Relaxed crystal structures

ThNF (P4/nmm), relaxed in HSE06:
{"group": "P4/nmm", "origin": 2, "cell": {"a": 4.051, "c": 6.009}, "sites": [["Th", "2c", 0.25, 0.25, 0.1904], ["N", "2a", 0.75, 0.25, 0], ["F", "2c", 0.25, 0.25, 0.5881]]}

ThNF (Pnma), relaxed in HSE06:
{"group": "Pnma", "cell": {"a": 8.022, "b": 3.986, "c": 5.773}, "sites": [["Th", "4c", 0.1298, 0.25, 0.202], ["N", "4c", 0.361, 0.25, 0.4796], ["F", "4c", 0.0999, 0.75, 0.481]]}

ThNF (P63mc), relaxed in HSE06:
{"group": "P6_3mc", "cell": {"a": 3.972, "c": 13.882}, "sites": [["Th", "2a", 0, 0, 0], ["Th", "2b", "1/3", "2/3", 0.2091], ["N", "2b", "1/3", "2/3", 0.0391], ["N", "2a", 0, 0, 0.1654], ["F", "2b", "1/3", "2/3", 0.4052], ["F", "2b", "1/3", "2/3", 0.7884]]}

ThNF (F-43m), relaxed in HSE06:
{"group": "F-43m", "cell": {"a": 5.669}, "sites": [["Th", "4a", 0, 0, 0], ["N", "4c", 0.25, 0.25, 0.25], ["F", "4d", 0.75, 0.75, 0.75]]}

ThNF (Pmmn), relaxed in HSE06:
{"group": "Pmmn", "origin": 2, "cell": {"a": 3.994, "b": 5.784, "c": 8.422}, "sites": [["Th", "2a", 0.25, 0.25, 0.0923], ["Th", "2a", 0.25, 0.25, 0.669], ["N", "4e", 0.25, 0.0072, 0.8664], ["F", "4e", 0.25, -0.0154, 0.3914]]}

TlOF (Pmn21), relaxed in HSE06:
{"group": "Pmn2_1", "cell": {"a": 3.581, "b": 4.865, "c": 5.249}, "sites": [["Tl", "2a", 0, 0.297, 0], ["O", "2a", 0, 0.5749, 0.319], ["F", "2a", 0, 0.9226, 0.7362]]}

HgIF (P-6m2), relaxed in HSE06:
{"group": "P-6m2", "cell": {"a": 4.168, "c": 5.522}, "sites": [["Hg", "1a", 0, 0, 0], ["I", "1b", 0, 0, 0.5], ["F", "1c", "1/3", "2/3", 0]]}
